Relaxed structures from a DFT study of these cases:
- tetrakis(dimethylamido)titanium adsorbed on a full inhibitor layer of bis(dimethylamino)dimethylsilane (bound by SiMe2(NMe2)2 + H* → SiC4H12N* + C2H7N; 2.0 per nm²) on amorphous TiO2 with 4.1 OH per nm²
- the reaction O-H* + Ti(NMe2)4 → O-Ti(NMe2)3* + HNMe2 (Ti(NMe2)4 = tetrakis(dimethylamido)titanium) at a full inhibitor layer of bis(dimethylamino)dimethylsilane (bound by SiMe2(NMe2)2 + H* → SiC4H12N* + C2H7N; 2.0 per nm²) on amorphous TiO2 with 4.1 OH per nm²
- the reaction O-[C4H12NSi]* + Ti(NMe2)4 → O-Ti(NMe2)3* + [C4H12NSi]NMe2* (Ti(NMe2)4 = tetrakis(dimethylamido)titanium) at a full inhibitor layer of bis(dimethylamino)dimethylsilane (bound by SiMe2(NMe2)2 + H* → SiC4H12N* + C2H7N; 2.0 per nm²) on amorphous TiO2 with 4.1 OH per nm²
- tetrakis(dimethylamido)titanium adsorbed on a full inhibitor layer of bis(dimethylamino)dimethylsilane (bound by SiMe2(NMe2)2 + H* → SiC4H12N* + C2H7N; 2.0 per nm²), less one molecule per cell, on amorphous TiO2 with 4.1 OH per nm²
- the reaction O-H* + Ti(NMe2)4 → O-Ti(NMe2)3* + HNMe2 (Ti(NMe2)4 = tetrakis(dimethylamido)titanium) at a full inhibitor layer of bis(dimethylamino)dimethylsilane (bound by SiMe2(NMe2)2 + H* → SiC4H12N* + C2H7N; 2.0 per nm²), less one molecule per cell, on amorphous TiO2 with 4.1 OH per nm²
- the reaction O-[C4H12NSi]* + Ti(NMe2)4 → O-Ti(NMe2)3* + [C4H12NSi]NMe2* (Ti(NMe2)4 = tetrakis(dimethylamido)titanium) at a full inhibitor layer of bis(dimethylamino)dimethylsilane (bound by SiMe2(NMe2)2 + H* → SiC4H12N* + C2H7N; 2.0 per nm²), less one molecule per cell, on amorphous TiO2 with 4.1 OH per nm²

They can include metastable forms and reference structures, such as a clean host or a free molecule. Learned potentials proposed many of the starting structures, and made any amorphous part.

A slab (C20H63N7O75Si3Ti37), relaxed in r2SCAN+rVV10 with the first 47 atoms held:
205
Lattice="13 0 0 -6.5 11.2583 0 0 0 32.5" pbc="T T F"
O 7.145 3.862 6
O -3.152 5.491 6.403
O 4.19 3.112 6.476
O 3.922 0.177 6.751
Ti 8.773 4.061 6.781
O -2.293 8.465 6.923
O 9.6 2.466 7.042
Ti 5.65 3.967 7.07
Ti -2.344 6.75 7.476
Ti 3.905 1.723 7.724
O 5.365 5.664 7.66
Ti -2.189 10.043 7.885
O -0.652 6.258 7.987
Ti 9.406 1.253 8.396
O 8.118 4.448 8.43
O 4.618 8.38 8.356
O 4.009 11.092 8.418
O 5.609 2.754 8.466
O 7.615 0.843 8.588
O 2.293 1.978 8.579
O -0.467 9.516 8.633
O -3.709 9.711 8.83
Ti 5.281 6.845 9.042
O 4.681 0.531 9.054
O -3.212 6.684 9.059
O 7.301 7.459 9.077
O 1.489 4.777 9.332
O 6.505 10.214 9.358
Ti 4.756 9.804 9.48
Ti 6.247 1.338 9.596
Ti 8.244 5.801 9.605
Ti 0.101 5.889 9.558
Ti -5.105 9.102 9.731
O 9.809 2.031 9.945
O 3.756 6.204 9.909
Ti 1.299 1.832 10.098
Ti 0.307 9.35 10.187
O 2.165 9.78 10.227
O -0.526 1.768 10.281
O 6.402 5.481 10.282
O 0.693 7.411 10.531
Ti 2.87 4.807 10.566
O -1.097 5.112 10.661
O 4.293 3.589 10.766
O 5.373 8.192 10.752
O -0.17 11.157 10.923
O 1.778 0.325 10.963
O 6.797 2.602 11.043
Ti 10.991 1.413 11.197
O 8.907 5.056 11.163
O 1.81 3.097 11.315
O 4.397 10.708 11.288
Ti 5.802 4.265 11.447
O -4.409 8.652 11.383
O -1.344 8.974 11.356
Ti -2.449 4.935 11.838
Ti 2.653 10.152 11.955
O 10.681 3.047 12.141
O 1.94 5.509 12.11
O 8.768 0.716 12.154
Ti 1.509 7.312 12.305
Ti -2.887 8.537 12.278
O 4.661 5.595 12.398
Ti 5.052 7.502 12.356
O 3.125 8.118 12.362
O 0.955 9.336 12.437
O -2.392 6.754 12.522
Ti 2.148 0.062 12.737
Ti 7.45 1.878 12.655
Ti -0.749 10.38 12.695
O -2.716 10.496 12.8
O 6.792 6.958 12.969
O 11.911 1.193 13.071
Ti 1.835 3.436 13.176
O 6.332 3.889 13.294
O 6.198 0.814 13.39
O -5.657 10.254 13.384
O 2.068 1.663 13.513
O 5.404 8.896 13.568
O -2.234 4.731 13.802
Ti -1.496 2.967 13.878
O 0.22 3.67 13.92
O 0.536 6.934 13.916
Ti 5.438 10.798 13.912
H 0.228 6.016 13.991
O -3.794 8.172 13.986
Ti 7.286 8.32 13.989
O 8.395 2.628 14.091
O 3.547 10.565 14.087
O 3.204 4.014 14.248
Ti 4.747 4.945 14.225
O -0.887 9.374 14.244
Ti -2.947 6.438 14.392
H 7.164 0.373 14.666
O 4.332 6.637 14.797
Ti 7.499 4.139 15.008
O 8.521 5.607 15.03
O 7.875 0.329 15.337
H 4.301 0.564 15.444
O 10.773 2.363 15.402
O -1.707 6.965 15.486
Ti -0.194 8.221 15.48
O 1.57 8.871 15.484
O 6.084 11.153 15.533
H 3.062 1.808 15.558
O 5.877 4.604 15.658
O 6.788 7.991 15.704
Ti 2.751 10.152 15.725
Ti 9.039 1.811 15.827
H -2.671 9.569 15.823
C 3.427 0.895 16.015
H 1.076 2.56 16.023
H 0.744 4.769 16.006
N -4.086 11.095 16.015
Ti 5.055 7.619 16.182
H 2.523 6.295 16.366
O 4.141 9.147 16.415
O 8.136 3.167 16.523
H -4.199 9.038 16.517
C -3.478 9.853 16.492
Si 0.827 0.204 16.596
H -0.879 5.08 16.637
C 0.772 2.025 16.923
C 0.184 5.175 16.85
H 3.764 1.126 17.033
O 9.45 0.44 17.11
H 6.697 1.341 17.134
N 0.562 6.566 17.062
H -0.23 2.376 17.162
O -0.623 8.837 17.177
C 2.01 6.614 17.276
H -0.784 11.149 17.39
H 2.34 7.62 17.523
H -3.05 9.974 17.499
H 1.462 2.315 17.719
H 0.438 4.568 17.728
H 7.399 5.203 17.682
H -2.503 6.334 17.828
O 4.939 6.814 17.794
C 6.2 0.739 17.886
H 5.552 3.669 17.877
H 3.851 4.079 17.941
H 7.046 9.357 17.86
H 10.019 3.295 17.97
H 11.303 1.304 18.099
H 2.305 5.94 18.09
H 8.129 6.766 18.07
C -6.009 10.421 18.097
Si -0.39 7.568 18.185
H 5.414 1.361 18.336
H -1.343 3.672 18.534
C 4.778 4.085 18.522
C 7.813 5.8 18.492
H 4.117 9.836 18.544
H 5.997 10.611 18.49
C -1.969 6.747 18.682
C 10.737 3.135 18.775
N 7.104 0.277 18.915
H 8.707 5.284 18.86
H -5.279 10.63 18.885
N 10.987 1.701 18.984
Si 5.199 5.808 19.081
Ti 8.986 0.567 19.191
H -2.624 7.485 19.154
H 4.648 3.426 19.384
H -1.794 5.952 19.412
H 3.464 8.503 19.472
H 0.022 1.829 19.591
N 6.84 5.959 19.552
H 1.298 8.777 19.551
C 3.932 9.489 19.564
H 6.933 2.683 19.652
H 10.312 3.548 19.689
C 0.597 7.956 19.707
H -0.925 10.331 19.707
C 12.049 1.525 19.989
H 1.156 7.07 20.02
C -0.19 11.079 20.037
H 4.91 9.344 20.05
H 12.101 0.487 20.311
H 3.087 6.108 20.344
H 7.625 7.769 20.337
N 3.099 10.419 20.294
H 5.743 0.657 20.476
H 7.935 3.836 20.527
H -0.063 8.232 20.531
N 8.59 1.827 20.62
C 7.533 2.813 20.55
C 4.15 6.188 20.579
C 7.338 6.751 20.65
H 0.423 10.637 20.819
H -1.178 2.145 20.852
H 4.321 7.166 21.027
H 8.234 6.282 21.081
H 4.37 5.428 21.335
H 6.871 2.761 21.43
H 6.595 6.835 21.442
C 2.848 9.995 21.647
H 2.36 9.01 21.674
C 9.383 2.058 21.804
H 9.873 3.048 21.803
H 10.15 1.295 21.927
H 3.79 9.903 22.21
H 2.209 10.711 22.162
H 8.743 2.041 22.7

A slab (C18H56N6O75Si3Ti37), relaxed in r2SCAN+rVV10 with the first 47 atoms held:
195
Lattice="13 0 0 -6.5 11.2583 0 0 0 32.5" pbc="T T F"
O 7.145 3.862 6
O -3.152 5.491 6.403
O 4.19 3.112 6.476
O 3.922 0.177 6.751
Ti 8.773 4.061 6.781
O -2.293 8.465 6.923
O 9.6 2.466 7.042
Ti 5.65 3.967 7.07
Ti -2.344 6.75 7.476
Ti 3.905 1.723 7.724
O 5.365 5.664 7.66
Ti -2.189 10.043 7.885
O -0.652 6.258 7.987
Ti 9.406 1.253 8.396
O 8.118 4.448 8.43
O 4.618 8.38 8.356
O 4.009 11.092 8.418
O 5.609 2.754 8.466
O 7.615 0.843 8.588
O 2.293 1.978 8.579
O -0.467 9.516 8.633
O -3.709 9.711 8.83
Ti 5.281 6.845 9.042
O 4.681 0.531 9.054
O -3.212 6.684 9.059
O 7.301 7.459 9.077
O 1.489 4.777 9.332
O 6.505 10.214 9.358
Ti 4.756 9.804 9.48
Ti 6.247 1.338 9.596
Ti 8.244 5.801 9.605
Ti 0.101 5.889 9.558
Ti -5.105 9.102 9.731
O 9.809 2.031 9.945
O 3.756 6.204 9.909
Ti 1.299 1.832 10.098
Ti 0.307 9.35 10.187
O 2.165 9.78 10.227
O -0.526 1.768 10.281
O 6.402 5.481 10.282
O 0.693 7.411 10.531
Ti 2.87 4.807 10.566
O -1.097 5.112 10.661
O 4.293 3.589 10.766
O 5.373 8.192 10.752
O -0.17 11.157 10.923
O 1.778 0.325 10.963
O 6.791 2.59 11.05
Ti 10.99 1.416 11.199
O 8.906 5.045 11.159
O 1.808 3.088 11.332
O -1.35 8.971 11.345
O 4.393 10.716 11.277
Ti 5.806 4.263 11.444
O -4.415 8.673 11.388
Ti -2.449 4.937 11.837
Ti 2.663 10.136 11.945
O 1.955 5.518 12.107
O 8.773 0.702 12.162
O 10.679 3.046 12.154
Ti 1.507 7.307 12.302
Ti -2.889 8.547 12.278
O 4.683 5.605 12.387
Ti 5.06 7.52 12.369
O 3.127 8.131 12.369
O 0.95 9.333 12.426
O -2.425 6.758 12.51
Ti 2.162 0.074 12.731
Ti 7.444 1.845 12.657
Ti -0.741 10.371 12.693
O -2.71 10.509 12.791
O 6.794 6.984 12.98
O 11.936 1.2 13.078
Ti 1.856 3.407 13.196
O 6.344 3.889 13.294
O 6.215 0.784 13.42
O -5.622 10.281 13.432
O 2.108 1.647 13.568
O 5.417 8.94 13.565
O -2.199 4.752 13.799
Ti -1.474 2.981 13.882
O 0.25 3.677 13.949
H 0.193 5.962 13.935
O 0.47 6.891 13.862
O -3.8 8.189 13.988
Ti 7.287 8.345 14.007
Ti 5.478 10.833 13.962
O 8.372 2.567 14.117
O 3.564 10.597 14.127
O 3.238 4.009 14.23
Ti 4.768 4.955 14.212
O -0.919 9.346 14.219
Ti -2.967 6.447 14.385
H 7.126 0.332 14.825
O 4.347 6.654 14.76
Ti 7.49 4.12 15.01
O 8.51 5.588 15.001
O 1.602 8.795 15.331
H 4.301 0.373 15.449
O 10.766 2.386 15.385
Ti -0.2 8.188 15.429
O 7.825 0.297 15.507
O -1.775 7.033 15.497
O 6.137 11.191 15.569
O 5.882 4.612 15.658
O 6.776 8.011 15.715
Ti 2.75 10.086 15.697
H 3.204 1.718 15.763
Ti 9.044 1.812 15.827
H 1.922 5.384 15.92
H -2.806 9.394 15.993
C 3.535 0.752 16.135
H 1.244 2.656 16.13
H -0.325 4.655 16.161
Ti 5.051 7.597 16.18
N -4.065 11.055 16.229
O 8.149 3.164 16.526
O 4.078 9.079 16.492
H 2.461 6.896 16.641
Si 0.841 0.267 16.689
H -4.361 9.028 16.734
C -3.561 9.765 16.684
C 1.843 6.02 16.805
C 0.818 2.097 16.963
N 0.447 6.425 16.997
O 9.593 0.398 17.061
H 4.019 0.899 17.114
H -0.211 2.431 17.08
C -0.398 5.233 17.085
O -0.403 8.886 17.125
H -1.438 5.506 17.236
H 7.781 5.629 17.575
H 2.233 5.461 17.666
O 4.965 6.689 17.728
H -3.09 9.844 17.678
H 6.804 0.759 17.827
H 1.379 2.36 17.865
H -0.069 4.59 17.909
H 6.249 3.672 18.03
H 8.288 7.276 17.96
H 6.689 9.541 18.033
H 4.494 3.785 18.082
H 10.177 3.973 18.143
Si 0.074 7.711 18.168
C 6.84 10.606 18.218
H 11.186 2.526 18.268
C 8.092 6.284 18.389
H 2.499 8.046 18.497
C 5.409 4.019 18.633
H 5.902 11.015 18.6
H -2.27 7.216 18.718
H -0.595 10.787 18.702
C 6.516 0.432 18.83
C 10.53 3.197 18.833
H 9.04 5.895 18.784
Ti 9.379 0.644 18.968
Si 5.49 5.831 19.039
H -5.396 10.711 18.994
C 1.603 8.128 19.114
H 5.889 1.216 19.275
C -1.341 7.28 19.286
H 4.052 9.293 19.293
N 9.427 2.463 19.407
N 7.086 6.33 19.431
H 1.549 9.15 19.49
H 5.402 3.451 19.567
H -1.858 3.678 19.611
N 7.682 0.169 19.657
H 8.081 4.071 19.664
H -1.193 6.34 19.822
H 1.727 7.456 19.966
H -1.466 8.074 20.029
C 8.563 3.271 20.232
H 7.672 8.213 20.205
C 4.373 9.761 20.227
N 4.127 11.188 20.217
H 3.389 5.716 20.287
H 5.443 9.541 20.34
C 4.376 6.135 20.501
C 7.469 7.182 20.533
H 7.785 2.652 20.679
H 4.245 7.187 20.747
H 9.138 3.745 21.043
H 8.386 6.807 21.009
H 0.18 10.129 20.985
C 0.824 11.022 20.994
H 3.839 9.275 21.058
H 12.389 0.454 21.247
C 11.299 0.592 21.311
H 11.079 1.658 21.307
H 6.687 7.215 21.292
H 4.763 5.619 21.383
H 6.758 0.555 21.507
H 1.716 10.801 21.58
H 10.981 0.178 22.281

A slab (C12H39N3O75Si3Ti36), relaxed in r2SCAN+rVV10 with the first 47 atoms held:
168
Lattice="13 0 0 -6.5 11.2583 0 0 0 30" pbc="T T F"
O 7.145 3.862 6
O -3.152 5.491 6.403
O 4.19 3.112 6.476
O 3.922 0.177 6.751
Ti 8.773 4.061 6.781
O -2.293 8.465 6.923
O 9.6 2.466 7.042
Ti 5.65 3.967 7.07
Ti -2.344 6.75 7.475
Ti 3.905 1.723 7.724
O 5.365 5.664 7.66
Ti -2.189 10.043 7.885
O -0.652 6.258 7.987
Ti 9.406 1.253 8.396
O 8.118 4.448 8.43
O 4.618 8.38 8.356
O 4.009 11.092 8.418
O 5.609 2.754 8.466
O 7.615 0.843 8.588
O 2.293 1.978 8.579
O -0.467 9.516 8.633
O -3.709 9.711 8.83
Ti 5.281 6.845 9.042
O 4.681 0.531 9.054
O -3.212 6.684 9.059
O 7.301 7.459 9.077
O 1.489 4.777 9.332
O 6.505 10.214 9.357
Ti 4.756 9.804 9.48
Ti 6.247 1.338 9.596
Ti 8.244 5.801 9.605
Ti 0.101 5.889 9.558
Ti -5.105 9.102 9.731
O 9.809 2.031 9.945
O 3.756 6.204 9.909
Ti 1.299 1.832 10.098
Ti 0.307 9.35 10.187
O 2.165 9.78 10.227
O -0.526 1.768 10.281
O 6.402 5.481 10.282
O 0.693 7.411 10.531
Ti 2.87 4.807 10.566
O -1.097 5.112 10.661
O 4.293 3.589 10.766
O 5.373 8.192 10.752
O -0.17 11.157 10.923
O 1.778 0.325 10.963
O 6.78 2.579 11.062
Ti 10.989 1.42 11.196
O 8.898 5.03 11.153
O 1.805 3.087 11.333
O -1.366 8.976 11.316
O 4.393 10.724 11.268
Ti 5.805 4.262 11.445
O -4.411 8.732 11.416
Ti -2.456 4.942 11.83
Ti 2.671 10.135 11.951
O 8.767 0.713 12.146
O 10.697 3.05 12.148
O 1.956 5.508 12.109
Ti 1.505 7.304 12.31
Ti -2.869 8.571 12.303
O 4.691 5.598 12.383
Ti 5.078 7.515 12.368
O 3.127 8.119 12.368
O 0.948 9.335 12.429
O -2.458 6.764 12.504
Ti 2.163 0.098 12.725
Ti 7.435 1.827 12.66
Ti -0.74 10.374 12.676
O -2.703 10.567 12.753
O 6.812 7.003 12.975
O 11.929 1.197 13.1
Ti 1.856 3.431 13.198
O 6.335 3.881 13.306
O 6.239 0.749 13.461
O 5.449 8.967 13.516
O 2.135 1.67 13.567
O -5.595 10.346 13.559
O -2.222 4.753 13.784
Ti -1.465 3.001 13.881
H 0.216 5.94 13.946
O 0.484 6.871 13.876
O 0.25 3.695 13.96
O -3.783 8.21 14.026
Ti 7.309 8.372 14.01
O 3.52 10.536 14.007
Ti 5.46 10.826 13.963
O 8.379 2.582 14.109
O -1.046 9.222 14.098
O 3.221 4.031 14.245
Ti 4.762 4.948 14.209
Ti -2.984 6.44 14.386
O 4.357 6.658 14.724
H 7.079 0.34 14.982
Ti 7.468 4.137 15.023
O 8.485 5.602 14.993
O 1.479 8.834 15.323
O 10.778 2.429 15.394
Ti -0.303 8.193 15.414
H -2.807 10.586 15.417
O -1.765 6.929 15.518
O 7.853 0.317 15.576
Ti 2.725 10.051 15.593
H 2.952 0.916 15.701
O 5.865 4.62 15.672
O 6.77 8.028 15.694
O 5.928 11.142 15.657
Ti 9.046 1.859 15.77
H 1.186 2.352 16.142
H 2.132 5.797 16.215
Ti 5.06 7.577 16.158
C -3.288 11.225 16.167
H -0.074 4.803 16.423
O 4.032 9.038 16.394
O 8.151 3.173 16.523
H -3.567 8.663 16.718
N -4.463 10.569 16.721
O 9.803 0.347 16.83
Si 0.53 0.085 16.921
H 3.959 0.158 16.949
H 10.766 0.315 16.909
H 2.488 7.318 17.045
O -0.671 9.024 17.011
C 0.757 1.925 17.05
C 1.92 6.395 17.107
H -0.21 2.407 17.21
N 0.485 6.685 17.184
C -0.245 5.416 17.312
H -1.314 5.582 17.407
C -4.11 9.332 17.395
O 5.075 6.719 17.722
H -4.997 8.807 17.741
H 1.416 2.178 17.885
H 2.262 5.832 17.985
H 8.635 6.468 18.045
H 5.904 3.704 18.14
H 7.859 4.884 18.107
H 0.115 4.852 18.183
Si -0.057 8.057 18.191
H -3.449 9.531 18.252
H 5.854 9.621 18.311
H 2.197 9.13 18.406
C 6.189 10.652 18.438
H 4.201 3.972 18.463
C 8.212 5.71 18.722
H 5.311 11.239 18.722
C 5.206 4.134 18.86
H -2.277 7.205 18.861
Si 5.504 5.949 19.127
C 1.365 8.868 19.064
H -6.116 10.681 19.281
H 9.027 5.329 19.352
C -1.382 7.546 19.383
N 7.141 6.243 19.542
H 1.015 9.79 19.536
H 5.298 3.584 19.8
H 8.035 8.131 19.924
H 1.766 8.223 19.85
H -1.047 6.747 20.049
H -1.667 8.399 20.004
H 3.373 6.325 20.275
C 4.403 6.636 20.465
C 7.594 7.273 20.451
H 4.415 7.728 20.483
H 8.366 6.877 21.124
H 6.772 7.641 21.064
H 4.681 6.271 21.456

A slab (C20H63N7O75Si3Ti37), relaxed in r2SCAN+rVV10 with the first 47 atoms held:
205
Lattice="13 0 0 -6.5 11.2583 0 0 0 32.5" pbc="T T F"
O 7.145 3.862 6
O -3.152 5.491 6.403
O 4.19 3.112 6.476
O 3.922 0.177 6.751
Ti 8.773 4.061 6.781
O -2.293 8.465 6.923
O 9.6 2.466 7.042
Ti 5.65 3.967 7.07
Ti -2.344 6.75 7.476
Ti 3.905 1.723 7.724
O 5.365 5.664 7.66
Ti -2.189 10.043 7.885
O -0.652 6.258 7.987
Ti 9.406 1.253 8.396
O 8.118 4.448 8.43
O 4.618 8.38 8.356
O 4.009 11.092 8.418
O 5.609 2.754 8.466
O 7.615 0.843 8.588
O 2.293 1.978 8.579
O -0.467 9.516 8.633
O -3.709 9.711 8.83
Ti 5.281 6.845 9.042
O 4.681 0.531 9.054
O -3.212 6.684 9.059
O 7.301 7.459 9.077
O 1.489 4.777 9.332
O 6.505 10.214 9.358
Ti 4.756 9.804 9.48
Ti 6.247 1.338 9.596
Ti 8.244 5.801 9.605
Ti 0.101 5.889 9.558
Ti -5.105 9.102 9.731
O 9.809 2.031 9.945
O 3.756 6.204 9.909
Ti 1.299 1.832 10.098
Ti 0.307 9.35 10.187
O 2.165 9.78 10.227
O -0.526 1.768 10.281
O 6.402 5.481 10.282
O 0.693 7.411 10.531
Ti 2.87 4.807 10.566
O -1.097 5.112 10.661
O 4.293 3.589 10.766
O 5.373 8.192 10.752
O -0.17 11.157 10.923
O 1.778 0.325 10.963
O 6.791 2.603 11.052
Ti 10.983 1.413 11.197
O 8.921 5.055 11.159
O 4.405 10.722 11.249
O 1.818 3.077 11.333
O -4.473 8.731 11.431
O -1.323 8.955 11.383
Ti 5.798 4.272 11.456
Ti -2.431 4.943 11.843
Ti 2.687 10.117 11.951
O 8.823 0.71 12.144
O 1.956 5.498 12.111
O 10.693 3.054 12.175
Ti -2.897 8.543 12.248
Ti 1.501 7.298 12.304
O 4.656 5.602 12.389
Ti 5.055 7.516 12.352
O 3.143 8.121 12.377
O 0.981 9.35 12.448
O -2.41 6.761 12.503
Ti 7.469 1.812 12.612
Ti 2.201 0.056 12.72
Ti -0.701 10.324 12.773
O -2.699 10.458 12.811
O 6.788 6.943 12.97
O 11.915 1.163 13.098
Ti 1.94 3.382 13.2
O 6.316 3.92 13.327
O 6.258 0.777 13.409
O 2.352 1.631 13.529
O 5.508 8.974 13.455
O -5.553 10.365 13.64
O -2.017 4.812 13.801
H -0.056 6.175 13.775
O 0.432 7.014 13.801
Ti -1.431 2.988 13.876
O 0.332 3.488 13.949
O -3.766 8.167 13.965
Ti 7.312 8.323 13.961
O 3.553 10.469 13.999
Ti 5.487 10.817 13.976
O 8.39 2.617 14.058
Ti 4.772 4.995 14.221
O 3.246 4.055 14.293
Ti -2.877 6.475 14.408
O -0.851 9.459 14.351
O 4.337 6.695 14.769
H 7.118 0.295 14.911
Ti 7.49 4.181 14.997
O 8.613 5.575 14.966
H 0.716 5.385 15.345
O 10.78 2.462 15.39
O 7.899 0.294 15.497
H 4.869 0.247 15.574
O -1.754 7.115 15.581
O 6.782 7.947 15.638
O 1.532 8.812 15.555
Ti 2.804 10.029 15.619
H 3.901 1.729 15.718
H 5.656 1.833 15.668
Ti 9.038 1.874 15.701
O 5.929 4.764 15.678
O 5.857 11.178 15.691
H 1.827 1.7 15.837
Ti -0.284 8.375 15.783
H -3.774 10.736 15.806
C 4.82 1.228 16.048
H -3.86 8.984 16.049
H 2.444 6.535 16.215
Ti 5.102 7.536 16.224
H -0.771 5.059 16.257
C 0.293 5.271 16.336
O 4.152 9.043 16.421
O 8.127 3.165 16.481
H 0.438 2.491 16.565
C -3.882 9.951 16.554
C 1.202 1.729 16.729
O 9.832 0.371 16.751
H 10.799 0.384 16.793
H 0.803 4.425 16.8
Si 0.335 0.132 17.051
N 0.551 6.511 17.11
C 2.029 6.549 17.223
O -0.656 9.354 17.221
H -3.003 9.971 17.204
N -5.081 10.118 17.334
N 4.889 1.122 17.487
H 1.818 2.03 17.58
H 2.375 7.443 17.724
H 5.723 3.042 17.755
H 2.404 5.669 17.758
H -2.553 5.854 17.842
H 7.782 8.058 17.754
H 7.822 0.103 17.924
H 3.962 2.968 17.861
O 5.093 6.771 17.87
H 6.933 4.992 17.974
C 4.888 2.427 18.112
H -2.347 7.569 18.201
C 7.706 9.025 18.259
Ti -1.154 10.792 18.411
C 12.231 0.298 18.549
H 11.675 1.239 18.54
C -2.097 6.563 18.536
H -0.575 3.822 18.63
Si -0.266 6.295 18.705
H 1.333 8.825 18.725
H 6.72 9.094 18.71
H 5.013 10.745 18.667
H 8.471 5.135 18.826
C 7.895 0.41 18.97
H 8.144 1.483 18.973
C 7.396 4.976 18.959
H -4.545 9.034 19.06
H 4.953 2.341 19.199
H 1.043 4.216 19.224
C -0.008 4.516 19.254
H -0.128 0.313 19.435
H 2.779 0.93 19.399
H 7.264 3.967 19.383
H 2.247 11.123 19.407
H 3.903 4.485 19.525
H -2.56 6.408 19.516
Si 5.235 6.592 19.499
N 6.655 0.138 19.648
C 1.384 8.406 19.729
N -2.52 10.505 19.7
N 6.825 6.009 19.801
H 4.447 8.917 19.82
N 0.43 7.332 19.894
H 2.412 8.081 19.928
H 2.896 5.857 19.997
C 2.938 0.144 20.136
C 3.896 5.423 20.083
H -0.353 4.378 20.281
H -1.481 8.777 20.287
H -4.512 10.867 20.277
C 5.018 8.208 20.424
H 1.148 9.221 20.422
C -2.313 9.406 20.618
H 5.97 8.679 20.673
H -3.205 8.766 20.693
C 6.634 0.598 21.007
H 3.189 0.611 21.102
H 6.836 1.68 21.065
H 4.061 5.184 21.139
C 7.404 6.035 21.125
H 8.486 6.219 21.068
C 0.253 6.971 21.291
H -0.61 6.315 21.423
H 4.462 8.059 21.353
H 5.662 0.41 21.463
H 7.405 0.1 21.617
H -2.086 9.769 21.633
H 7.266 5.084 21.664
H 1.133 6.462 21.712
H 6.963 6.83 21.729
H 0.071 7.871 21.89
